Relaxed point defects in Ag2Ga2Te3Se (C2)

Each is one defect in a periodic cell, named by the atoms that it adds and removes. Nearby atoms may have rearranged, and its site needn't be the most stable one. Unless it was free, the lattice is the bulk crystal's, which may come from another functional.

Zn in place of one Ga atom (Ag24Ga23Se12Te36Zn, charge -1), relaxed in r2SCAN+rVV10:
96
Lattice="-0.996 9.4369 -11.0414 13.1973 -6.2912 -0.034 -7.5947 -6.2912 -11.0244" pbc="T T T"
Se 3.184 -1.486 -19.329
Se -3.385 1.66 -19.319
Ga 1.28 -0.183 -18.689
Ga -5.323 3.027 -18.723
Te -0.783 -1.667 -18.024
Te -7.347 1.497 -18.016
Ag 3.75 -3.126 -17.367
Ag -2.846 0.013 -17.331
Te 1.8 -4.949 -16.575
Te 1.801 1.338 -16.589
Te -4.8 4.481 -16.573
Te -4.806 -1.803 -16.546
Ag -0.151 -3.142 -15.775
Ag -6.75 0.023 -15.769
Ag 6.466 0.029 -15.812
Ag -0.147 3.146 -15.787
Te 4.357 -7.939 -15.136
Te -2.244 -4.804 -15.09
Te 4.379 -1.653 -15.122
Te -2.239 1.488 -15.09
Ga 2.336 -6.426 -14.471
Ga 2.348 -0.129 -14.483
Ga -4.266 3.024 -14.464
Ga -4.272 -3.277 -14.431
Se 0.4 -7.765 -13.806
Se -6.215 -4.6 -13.79
Se 7.008 -4.609 -13.824
Se 0.407 -1.461 -13.813
Se 7.011 1.686 -13.815
Se 0.394 4.827 -13.812
Ga 5.063 -3.283 -13.183
Ga -1.539 -0.141 -13.152
Ga 5.068 3.01 -13.17
Ga 5.07 -9.505 -13.149
Ga -1.536 -6.431 -13.15
Ga -1.54 6.165 -13.143
Te 3.033 -4.802 -12.532
Te -3.554 -1.666 -12.486
Te 3.04 1.481 -12.523
Te -3.556 4.621 -12.504
Ag 7.558 -0.003 -11.854
Ag 0.982 -9.43 -11.824
Ag 7.548 -6.287 -11.848
Ag -5.618 -6.249 -11.792
Ag 0.97 -3.125 -11.835
Ag 0.96 3.156 -11.834
Te 5.631 -8.095 -11.055
Te -0.975 -4.956 -11.05
Te 5.595 -1.812 -11.063
Te 5.6 4.493 -11.062
Te -0.998 1.341 -11.043
Te -0.998 7.653 -11.046
Ag 3.672 -6.31 -10.308
Ag 3.643 0 -10.269
Ag 10.228 3.16 -10.271
Ag 3.64 6.296 -10.274
Ag -2.941 -3.166 -10.235
Ag -2.958 3.148 -10.245
Te 1.579 -7.959 -9.574
Te -5.045 -4.789 -9.556
Te 8.165 -4.813 -9.593
Te 1.552 -1.658 -9.576
Te 8.141 1.475 -9.606
Te 1.545 4.635 -9.582
Ga 6.135 -3.296 -8.956
Zn 6.118 -9.577 -8.935
Ga -0.453 -6.448 -8.944
Ga -0.481 -0.138 -8.925
Ga 6.128 3.014 -8.948
Ga -0.47 6.184 -8.929
Se 4.192 -4.63 -8.311
Se -2.412 -1.463 -8.273
Se 10.79 -1.455 -8.323
Se 4.185 1.678 -8.297
Ga 8.847 -0.134 -7.656
Ga 8.824 -6.442 -7.624
Ga 2.265 -3.295 -7.646
Ga 2.252 3.017 -7.636
Te 6.838 -7.961 -7.009
Te 0.233 -4.815 -6.998
Te 6.827 -1.673 -7.008
Te 0.236 1.48 -6.987
Ag 4.789 -6.289 -6.326
Ag -1.838 -3.137 -6.299
Ag 11.367 -3.123 -6.35
Ag 4.76 0.012 -6.318
Te 9.418 -4.929 -5.549
Te 2.797 -1.809 -5.537
Ag 7.45 -3.144 -4.754
Ag 0.853 0.011 -4.728
Te 5.356 -4.809 -4.073
Te -1.244 -1.655 -4.051
Ga 9.936 -6.397 -3.432
Ga 3.338 -3.279 -3.421
Te 10.658 -4.798 -1.494
Te 4.024 -1.659 -1.479
